Relaxed structures: Pnma Ni2Ge(001) on Fm-3m TaN(100)

3 cells of Ni2Ge(001) on 6 of TaN(100), with [1-10] along [011]; the film is strained by +3.7% and −3.0% in the plane and +0.1% along its normal. The learned potential PET-MAD placed the film on the substrate, for up to three pairs of terminations. DFT then relaxed up to 6 Å on each side of the interface, with the rest of the substrate held and the rest of the film rigid, and the same atoms of each slab alone.

The interface (24 Ge, 36 N, 48 Ni and 36 Ta atoms), relaxed in r2SCAN+rVV10:
144
Lattice="6.2063 0 0 0 9.3095 0 0 0 40.32" pbc="T T F"
N 2.826 3.003 6.864
N 5.929 3.003 6.864
N 2.826 6.106 6.864
N 5.929 6.106 6.864
N 2.826 9.209 6.864
N 5.929 9.209 6.864
Ta 1.272 1.448 7.225
Ta 4.376 1.448 7.225
Ta 1.272 4.551 7.225
Ta 4.376 4.551 7.225
Ta 1.272 7.654 7.225
Ta 4.376 7.654 7.225
Ta 2.865 3.025 9.15
Ta 5.969 3.025 9.15
Ta 2.865 6.128 9.15
Ta 5.969 6.128 9.15
Ta 2.865 9.231 9.15
Ta 5.969 9.231 9.15
N 1.314 1.476 9.401
N 4.418 1.476 9.401
N 1.314 4.58 9.401
N 4.418 4.58 9.401
N 1.314 7.683 9.401
N 4.418 7.683 9.401
N 2.802 3.011 11.405
N 5.905 3.011 11.405
N 2.802 6.114 11.405
N 5.905 6.114 11.405
N 2.802 9.217 11.405
N 5.905 9.217 11.405
Ta 1.259 1.462 11.616
Ta 4.362 1.462 11.616
Ta 1.259 4.565 11.616
Ta 4.362 4.565 11.616
Ta 1.259 7.668 11.616
Ta 4.362 7.668 11.616
Ta 2.797 0.108 13.678
N 0.967 1.123 13.736
N 4.527 1.597 13.702
Ta 0.005 3.003 13.65
Ta 2.905 3.011 13.65
N 4.53 4.409 13.703
N 0.968 4.882 13.719
Ta 2.794 5.911 13.662
Ta 5.694 6.259 13.673
N 1.262 7.658 13.693
N 3.909 7.664 13.716
Ta 5.699 9.059 13.698
Ta 4.248 1.378 15.807
Ta 1.389 1.603 15.764
Ta 1.379 4.399 15.753
Ta 4.286 4.672 15.807
Ta 1.052 7.665 15.835
Ta 4.404 7.655 15.825
N 5.879 2.999 15.869
N 2.717 6.167 15.936
N 2.728 9.145 15.933
N 5.914 0.027 15.951
N 5.937 6.02 15.958
N 2.959 3.023 16.122
N 4.332 1.424 17.938
N 1.24 4.491 17.873
N 4.374 4.617 17.904
N 1.302 1.501 17.958
N 4.321 7.638 17.975
N 1.248 7.704 17.965
Ta 5.89 3.03 18.135
Ta 2.682 6.111 18.237
Ta 5.969 9.204 18.17
Ta 5.927 6.055 18.315
Ta 2.777 9.251 18.326
Ta 2.924 3.025 18.494
Ni 0.894 1.566 19.876
Ni 4.76 7.747 19.854
Ni 3.001 4.76 20.294
Ni 4.998 3.23 20.481
Ni 0.754 6.193 20.528
Ni 2.891 0.075 20.661
Ge 5.022 0.867 20.907
Ge 0.931 3.916 20.93
Ge 2.815 7.114 21.053
Ni 2.809 2.449 21.229
Ni 0.625 8.66 21.246
Ni 4.789 5.724 21.431
Ni 0.24 2.159 22.313
Ni 4.487 8.302 22.338
Ni 2.255 5.327 22.499
Ge 1.995 0.758 22.733
Ge 4.092 3.823 22.676
Ge 0.088 6.901 22.749
Ni 4.21 1.432 23.301
Ni 0.048 4.536 23.355
Ni 2.19 7.771 23.36
Ni 2.147 3.009 23.967
Ni 4.231 6.145 24.007
Ni 0.086 9.244 24.006
Ge 6.19 2.277 24.635
Ge 4.155 8.48 24.647
Ge 2.112 5.333 24.743
Ni 2.311 0.603 25.048
Ni 4.354 3.714 25.022
Ni 0.258 6.79 25.05
Ni 4.681 1.065 25.923
Ni 0.543 4.168 25.923
Ni 2.612 7.271 25.923
Ge 2.838 2.496 26.292
Ge 4.907 5.599 26.292
Ge 0.769 8.702 26.292
Ni 0.707 1.736 26.956
Ni 2.776 4.839 26.956
Ni 4.845 7.942 26.956
Ni 2.776 0.184 27.586
Ni 4.845 3.288 27.586
Ni 0.707 6.391 27.586
Ge 4.905 0.945 28.252
Ge 0.768 4.048 28.252
Ge 2.836 7.151 28.252
Ni 2.602 2.611 28.602
Ni 4.67 5.714 28.602
Ni 0.533 8.817 28.602
Ni 0.228 2.155 29.53
Ni 2.296 5.258 29.53
Ni 4.365 8.361 29.53
Ge 2.089 0.699 29.884
Ge 4.158 3.802 29.884
Ge 0.02 6.905 29.884
Ni 4.209 1.475 30.541
Ni 0.072 4.578 30.541
Ni 2.14 7.681 30.541
Ni 2.152 3.005 31.08
Ni 4.221 6.109 31.08
Ni 0.083 9.212 31.08
Ge 0.113 2.159 31.913
Ge 2.182 5.262 31.913
Ge 4.251 8.365 31.913
Ni 2.328 0.491 32.233
Ni 4.397 3.594 32.233
Ni 0.259 6.697 32.233
Ni 4.675 1.032 32.989
Ni 0.538 4.136 32.989
Ni 2.607 7.239 32.989
Ge 2.67 2.517 33.425
Ge 4.739 5.62 33.425
Ge 0.602 8.723 33.425

The strained slab of Pnma Ni2Ge(001) alone (24 Ge and 48 Ni atoms), relaxed in r2SCAN+rVV10:
72
Lattice="6.2063 0 0 0 9.3095 0 0 0 26.88" pbc="T T F"
Ni 0.797 1.616 6.805
Ni 2.864 4.722 6.804
Ni 4.931 7.824 6.803
Ni 2.727 0.146 7.233
Ni 4.793 3.247 7.235
Ni 0.651 6.345 7.231
Ge 4.889 0.894 7.428
Ge 0.75 3.996 7.421
Ge 2.811 7.105 7.42
Ni 2.585 2.587 8.078
Ni 4.648 5.695 8.08
Ni 0.52 8.787 8.074
Ni 0.157 2.183 9.027
Ni 2.222 5.287 9.026
Ni 4.294 8.384 9.026
Ge 2.019 0.711 9.357
Ge 4.088 3.816 9.358
Ge 6.16 6.915 9.357
Ni 4.159 1.465 10.038
Ni 0.021 4.569 10.041
Ni 2.09 7.674 10.041
Ni 2.093 3.023 10.632
Ni 4.16 6.127 10.633
Ni 0.024 9.229 10.63
Ge 6.147 2.269 11.319
Ge 2.009 5.372 11.319
Ge 4.079 8.476 11.318
Ni 2.221 0.605 11.689
Ni 4.29 3.708 11.689
Ni 0.152 6.812 11.689
Ni 4.601 1.073 12.574
Ni 0.463 4.176 12.574
Ni 2.532 7.279 12.574
Ge 2.758 2.504 12.943
Ge 4.827 5.607 12.943
Ge 0.689 8.71 12.943
Ni 0.627 1.744 13.607
Ni 2.696 4.847 13.607
Ni 4.765 7.95 13.607
Ni 2.696 0.192 14.236
Ni 4.765 3.296 14.236
Ni 0.627 6.399 14.236
Ge 4.825 0.953 14.902
Ge 0.688 4.056 14.902
Ge 2.756 7.159 14.902
Ni 2.522 2.619 15.253
Ni 4.59 5.722 15.253
Ni 0.453 8.825 15.253
Ni 0.147 2.163 16.18
Ni 2.216 5.266 16.18
Ni 4.285 8.369 16.18
Ge 2.009 0.707 16.535
Ge 4.078 3.81 16.535
Ge 6.146 6.913 16.535
Ni 4.129 1.483 17.192
Ni 6.198 4.586 17.192
Ni 2.061 7.689 17.192
Ni 2.072 3.013 17.73
Ni 4.141 6.116 17.73
Ni 0.003 9.22 17.73
Ge 0.033 2.167 18.563
Ge 2.102 5.27 18.563
Ge 4.171 8.373 18.563
Ni 2.248 0.499 18.884
Ni 4.317 3.602 18.884
Ni 0.179 6.705 18.884
Ni 4.595 1.04 19.64
Ni 0.458 4.144 19.64
Ni 2.527 7.247 19.64
Ge 2.591 2.525 20.075
Ge 4.659 5.628 20.075
Ge 0.522 8.731 20.075

The interface (24 Ge, 36 N, 48 Ni and 36 Ta atoms), relaxed in r2SCAN+rVV10:
144
Lattice="6.2063 0 0 0 9.3095 0 0 0 40.32" pbc="T T F"
N 2.826 3.003 6.845
N 5.929 3.003 6.845
N 2.826 6.106 6.845
N 5.929 6.106 6.845
N 2.826 9.209 6.845
N 5.929 9.209 6.845
Ta 1.272 1.448 7.206
Ta 4.376 1.448 7.206
Ta 1.272 4.551 7.206
Ta 4.376 4.551 7.206
Ta 1.272 7.654 7.206
Ta 4.376 7.654 7.206
Ta 2.865 3.025 9.131
Ta 5.969 3.025 9.131
Ta 2.865 6.128 9.131
Ta 5.969 6.128 9.131
Ta 2.865 9.231 9.131
Ta 5.969 9.231 9.131
N 1.314 1.476 9.382
N 4.418 1.476 9.382
N 1.314 4.58 9.382
N 4.418 4.58 9.382
N 1.314 7.683 9.382
N 4.418 7.683 9.382
N 2.802 3.011 11.386
N 5.905 3.011 11.386
N 2.802 6.114 11.386
N 5.905 6.114 11.386
N 2.802 9.217 11.386
N 5.905 9.217 11.386
Ta 1.259 1.462 11.597
Ta 4.362 1.462 11.597
Ta 1.259 4.565 11.597
Ta 4.362 4.565 11.597
Ta 1.259 7.668 11.597
Ta 4.362 7.668 11.597
Ta 2.964 2.918 13.636
Ta 5.989 3.132 13.574
Ta 6.076 6.12 13.634
Ta 2.726 6.221 13.618
Ta 5.925 9.219 13.638
Ta 2.968 9.308 13.563
N 4.351 4.674 13.729
N 1.293 1.491 13.792
N 1.453 4.495 13.795
N 4.426 7.608 13.815
N 4.557 1.521 13.862
N 1.319 7.823 13.855
N 2.751 9.245 15.742
N 5.973 2.916 15.83
N 2.923 3.073 15.863
Ta 4.641 4.59 15.888
N 2.923 6.119 15.857
N 5.937 6.305 15.905
N 5.999 9.268 15.884
Ta 1.394 1.528 16
Ta 1.242 4.609 15.969
Ta 4.346 7.851 16.036
Ta 4.349 1.378 16.062
Ta 1.325 7.678 16.147
N 4.421 4.609 17.922
Ta 2.913 0.032 18.052
N 4.572 1.51 18.134
Ta 6.103 3.099 18.072
N 1.476 4.466 18.102
Ta 2.704 6.137 18.131
N 4.479 7.674 18.06
N 1.458 1.603 18.201
Ta 6.108 6.145 18.202
N 1.128 8.029 18.191
Ta 3.07 3.149 18.811
Ta 5.987 0.007 19.108
Ni 4.332 7.439 19.897
Ni 1.125 1.922 20.19
Ni 3.367 5.167 20.446
Ge 5.498 3.511 20.589
Ge 1.467 6.483 20.618
Ge 3.424 0.406 20.652
Ni 3.319 2.779 21.25
Ni 5.554 5.775 21.298
Ni 1.266 8.93 21.258
Ni 5.414 1.181 21.726
Ni 1.347 4.333 22.007
Ni 3.246 7.363 22.036
Ge 5.427 8.142 22.125
Ge 1.331 1.978 22.535
Ge 3.512 4.997 22.722
Ni 5.36 3.524 22.934
Ni 3.184 0.517 22.953
Ni 1.023 6.835 22.952
Ni 0.658 0.072 23.757
Ni 4.916 6.458 23.813
Ni 2.939 3.068 23.851
Ge 4.788 1.645 24.16
Ge 0.516 4.922 24.188
Ge 2.583 7.987 24.223
Ni 0.649 2.533 24.849
Ni 2.684 5.633 24.862
Ni 4.737 8.722 24.918
Ni 2.686 0.955 25.491
Ni 4.771 4.078 25.47
Ni 0.619 7.187 25.507
Ge 0.569 0.195 26.146
Ge 2.638 3.298 26.146
Ge 4.707 6.401 26.146
Ni 4.935 1.625 26.516
Ni 0.797 4.728 26.516
Ni 2.866 7.831 26.516
Ni 1.096 2.105 27.405
Ni 3.164 5.208 27.405
Ni 5.233 8.312 27.405
Ge 3.39 0.433 27.774
Ge 5.459 3.536 27.774
Ge 1.321 6.64 27.774
Ni 3.328 2.776 28.438
Ni 5.397 5.879 28.438
Ni 1.26 8.982 28.438
Ni 5.416 1.216 29.016
Ni 1.278 4.319 29.016
Ni 3.347 7.422 29.016
Ge 1.311 2.015 29.77
Ge 3.38 5.118 29.77
Ge 5.449 8.221 29.77
Ni 3.159 0.568 30.073
Ni 5.228 3.671 30.073
Ni 1.091 6.774 30.073
Ni 0.789 0.11 31.008
Ni 2.858 3.213 31.008
Ni 4.927 6.316 31.008
Ge 4.766 1.732 31.289
Ge 0.629 4.836 31.289
Ge 2.698 7.939 31.289
Ni 0.687 2.516 32.199
Ni 2.756 5.619 32.199
Ni 4.824 8.723 32.199
Ni 2.717 0.974 32.534
Ni 4.785 4.077 32.534
Ni 0.648 7.18 32.534
Ge 0.653 0.166 33.413
Ge 2.722 3.269 33.413
Ge 4.791 6.372 33.413
Ni 4.923 1.667 33.51
Ni 0.785 4.77 33.51
Ni 2.854 7.874 33.51

The strained slab of Pnma Ni2Ge(001) alone (24 Ge and 48 Ni atoms), relaxed in r2SCAN+rVV10:
72
Lattice="6.2063 0 0 0 9.3095 0 0 0 26.88" pbc="T T F"
Ni 1.07 2.132 6.894
Ni 3.138 5.235 6.894
Ni 5.207 8.338 6.894
Ge 3.281 0.528 6.978
Ge 5.35 3.631 6.978
Ge 1.213 6.734 6.978
Ni 3.269 2.838 7.849
Ni 5.338 5.941 7.849
Ni 1.2 9.045 7.849
Ni 5.292 1.3 8.194
Ni 1.155 4.403 8.194
Ni 3.223 7.506 8.194
Ge 1.241 2.048 9.108
Ge 3.31 5.151 9.108
Ge 5.379 8.254 9.108
Ni 3.158 0.569 9.405
Ni 5.227 3.672 9.405
Ni 1.089 6.775 9.405
Ni 0.793 0.094 10.316
Ni 2.862 3.197 10.316
Ni 4.931 6.3 10.316
Ge 4.712 1.756 10.641
Ge 0.574 4.86 10.641
Ge 2.643 7.963 10.641
Ni 0.61 2.555 11.352
Ni 2.679 5.658 11.352
Ni 4.747 8.761 11.352
Ni 2.694 0.992 11.979
Ni 4.763 4.095 11.979
Ni 0.625 7.198 11.979
Ge 0.568 0.222 12.63
Ge 2.636 3.325 12.63
Ge 4.705 6.428 12.63
Ni 4.933 1.651 13
Ni 0.795 4.755 13
Ni 2.864 7.858 13
Ni 1.094 2.132 13.89
Ni 3.163 5.235 13.89
Ni 5.231 8.338 13.89
Ge 3.388 0.46 14.259
Ge 5.457 3.563 14.259
Ge 1.319 6.666 14.259
Ni 3.327 2.803 14.922
Ni 5.395 5.906 14.922
Ni 1.258 9.009 14.922
Ni 5.414 1.242 15.5
Ni 1.276 4.346 15.5
Ni 3.345 7.449 15.5
Ge 1.309 2.042 16.254
Ge 3.378 5.145 16.254
Ge 5.447 8.248 16.254
Ni 3.157 0.594 16.557
Ni 5.226 3.697 16.557
Ni 1.089 6.801 16.557
Ni 0.787 0.136 17.492
Ni 2.856 3.24 17.492
Ni 4.925 6.343 17.492
Ge 4.765 1.759 17.773
Ge 0.627 4.862 17.773
Ge 2.696 7.965 17.773
Ni 0.685 2.543 18.683
Ni 2.754 5.646 18.683
Ni 4.822 8.749 18.683
Ni 2.715 1 19.019
Ni 4.783 4.103 19.019
Ni 0.646 7.207 19.019
Ge 0.651 0.193 19.897
Ge 2.72 3.296 19.897
Ge 4.789 6.399 19.897
Ni 4.921 1.694 19.994
Ni 0.783 4.797 19.994
Ni 2.852 7.9 19.994

The interface (24 Ge, 36 N, 48 Ni and 36 Ta atoms), relaxed in r2SCAN+rVV10:
144
Lattice="6.2063 0 0 0 9.3095 0 0 0 40.32" pbc="T T F"
N 2.826 3.003 6.771
N 5.929 3.003 6.771
N 2.826 6.106 6.771
N 5.929 6.106 6.771
N 2.826 9.209 6.771
N 5.929 9.209 6.771
Ta 1.272 1.448 7.132
Ta 4.376 1.448 7.132
Ta 1.272 4.551 7.132
Ta 4.376 4.551 7.132
Ta 1.272 7.654 7.132
Ta 4.376 7.654 7.132
Ta 2.865 3.025 9.058
Ta 5.969 3.025 9.058
Ta 2.865 6.128 9.058
Ta 5.969 6.128 9.058
Ta 2.865 9.231 9.058
Ta 5.969 9.231 9.058
N 1.314 1.476 9.309
N 4.418 1.476 9.309
N 1.314 4.58 9.309
N 4.418 4.58 9.309
N 1.314 7.683 9.309
N 4.418 7.683 9.309
N 2.802 3.011 11.312
N 5.905 3.011 11.312
N 2.802 6.114 11.312
N 5.905 6.114 11.312
N 2.802 9.217 11.312
N 5.905 9.217 11.312
Ta 1.259 1.462 11.524
Ta 4.362 1.462 11.524
Ta 1.259 4.565 11.524
Ta 4.362 4.565 11.524
Ta 1.259 7.668 11.524
Ta 4.362 7.668 11.524
Ta 5.981 0.004 13.516
Ta 2.961 6.195 13.529
Ta 2.975 9.162 13.528
Ta 6.07 2.994 13.555
Ta 2.683 3.066 13.56
Ta 5.84 6.107 13.557
N 1.414 1.354 13.706
N 4.373 1.563 13.736
N 4.39 4.438 13.653
N 1.291 4.733 13.74
N 1.291 7.667 13.697
N 4.511 7.741 13.852
N 6.102 9.2 15.75
Ta 1.187 1.587 15.849
N 2.827 3.007 15.757
N 5.926 3.165 15.81
Ta 4.22 4.627 15.833
N 5.9 6.105 15.823
N 2.957 6.285 15.776
N 2.829 9.252 15.782
Ta 4.486 1.419 15.967
Ta 1.384 4.688 15.971
Ta 1.324 7.574 15.973
Ta 4.508 7.828 16.116
N 1.376 1.543 17.892
N 4.304 4.621 17.882
N 1.324 7.917 17.997
Ta 3.019 9.253 18.039
Ta 5.942 0.092 18.088
N 4.169 1.69 18.062
Ta 5.841 2.99 18.11
N 1.235 4.4 18.07
Ta 2.605 6.001 18.134
Ta 5.895 6.21 18.071
N 4.306 7.592 18.332
Ta 2.677 3.008 18.89
Ni 5.041 8.134 20.158
Ge 0.943 6.608 20.399
Ge 2.546 0.534 20.518
Ge 4.836 3.628 20.471
Ni 0.6 2.091 20.616
Ni 2.866 5.12 20.715
Ni 2.97 2.592 21.49
Ni 5.297 5.65 21.494
Ni 0.891 8.67 21.563
Ge 5.233 0.75 21.722
Ge 1.143 4.021 21.852
Ge 3.427 7.066 21.868
Ni 5.32 3.043 22.667
Ni 1.276 6.263 22.701
Ni 3.22 9.301 22.658
Ni 1.173 1.573 23.163
Ni 3.291 4.665 23.219
Ni 5.318 7.779 23.194
Ge 3.3 2.342 23.872
Ge 5.408 5.459 23.867
Ge 1.233 8.561 23.895
Ni 5.18 0.863 24.168
Ni 1.048 3.979 24.221
Ni 3.117 7.106 24.245
Ni 2.787 0.461 25.144
Ni 4.849 3.561 25.133
Ni 0.726 6.655 25.154
Ge 0.474 2.098 25.478
Ge 2.56 5.207 25.492
Ge 4.625 8.324 25.5
Ni 2.612 2.89 26.165
Ni 4.681 5.993 26.165
Ni 0.544 9.096 26.165
Ni 4.681 1.339 26.794
Ni 0.543 4.442 26.794
Ni 2.612 7.545 26.794
Ge 2.549 0.58 27.459
Ge 4.618 3.683 27.459
Ge 0.48 6.786 27.459
Ni 0.708 2.009 27.828
Ni 2.777 5.112 27.828
Ni 4.846 8.215 27.828
Ni 3.075 2.49 28.718
Ni 5.144 5.593 28.718
Ni 1.007 8.696 28.718
Ge 5.362 0.822 29.086
Ge 1.225 3.925 29.086
Ge 3.293 7.028 29.086
Ni 3.222 0.065 29.779
Ni 5.291 3.168 29.779
Ni 1.154 6.271 29.779
Ni 1.145 1.635 30.369
Ni 3.213 4.738 30.369
Ni 5.282 7.841 30.369
Ge 3.292 2.383 31.035
Ge 5.361 5.486 31.035
Ge 1.224 8.589 31.035
Ni 5.133 0.945 31.377
Ni 0.996 4.048 31.377
Ni 3.065 7.151 31.377
Ni 2.7 0.531 32.341
Ni 4.769 3.634 32.341
Ni 0.631 6.738 32.341
Ge 0.413 2.219 32.964
Ge 2.482 5.322 32.964
Ge 4.551 8.425 32.964
Ni 2.558 2.983 33.143
Ni 4.626 6.087 33.143
Ni 0.489 9.19 33.143
Ni 4.497 1.5 33.601
Ni 0.359 4.603 33.601
Ni 2.428 7.706 33.601

The strained slab of Pnma Ni2Ge(001) alone (24 Ge and 48 Ni atoms), relaxed in r2SCAN+rVV10:
72
Lattice="6.2063 0 0 0 9.3095 0 0 0 26.88" pbc="T T F"
Ge 2.745 0.556 6.785
Ge 4.954 3.553 6.77
Ge 0.574 6.961 6.804
Ni 4.839 8.323 7.244
Ni 0.823 2.062 7.264
Ni 3.065 4.941 7.304
Ni 3.186 2.522 8.048
Ni 5.294 5.633 8
Ni 0.993 8.897 8.042
Ge 5.314 0.983 8.315
Ge 3.367 7.009 8.326
Ge 1.28 4.026 8.359
Ni 1.273 6.325 9.04
Ni 3.277 0.047 9.104
Ni 5.404 3.211 9.149
Ni 1.268 1.654 9.736
Ni 5.392 7.811 9.692
Ni 3.347 4.718 9.771
Ge 5.479 5.505 10.347
Ge 3.407 2.381 10.384
Ge 1.304 8.618 10.353
Ni 5.263 0.905 10.698
Ni 1.113 4.049 10.73
Ni 3.16 7.155 10.693
Ni 2.872 0.481 11.636
Ni 4.938 3.611 11.645
Ni 0.786 6.712 11.621
Ge 0.552 2.151 11.992
Ge 2.623 5.275 12.002
Ge 4.7 8.341 11.981
Ni 2.695 2.923 12.659
Ni 4.763 6.026 12.659
Ni 0.626 9.129 12.659
Ni 4.763 1.372 13.288
Ni 0.625 4.475 13.288
Ni 2.694 7.578 13.288
Ge 2.631 0.613 13.953
Ge 4.7 3.716 13.953
Ge 0.562 6.819 13.953
Ni 0.79 2.042 14.322
Ni 2.859 5.145 14.322
Ni 4.928 8.248 14.322
Ni 3.158 2.523 15.212
Ni 5.226 5.626 15.212
Ni 1.089 8.729 15.212
Ge 5.444 0.855 15.58
Ge 1.307 3.958 15.58
Ge 3.375 7.061 15.58
Ni 3.304 0.098 16.273
Ni 5.373 3.201 16.273
Ni 1.236 6.304 16.273
Ni 1.227 1.668 16.863
Ni 3.295 4.771 16.863
Ni 5.364 7.874 16.863
Ge 3.375 2.416 17.529
Ge 5.443 5.519 17.529
Ge 1.306 8.623 17.529
Ni 5.215 0.978 17.871
Ni 1.078 4.081 17.871
Ni 3.147 7.184 17.871
Ni 2.782 0.564 18.835
Ni 4.851 3.667 18.835
Ni 0.714 6.771 18.835
Ge 0.495 2.252 19.459
Ge 2.564 5.355 19.459
Ge 4.633 8.459 19.459
Ni 2.64 3.016 19.637
Ni 4.708 6.119 19.637
Ni 0.571 9.223 19.637
Ni 4.579 1.533 20.095
Ni 0.441 4.636 20.095
Ni 2.51 7.739 20.095
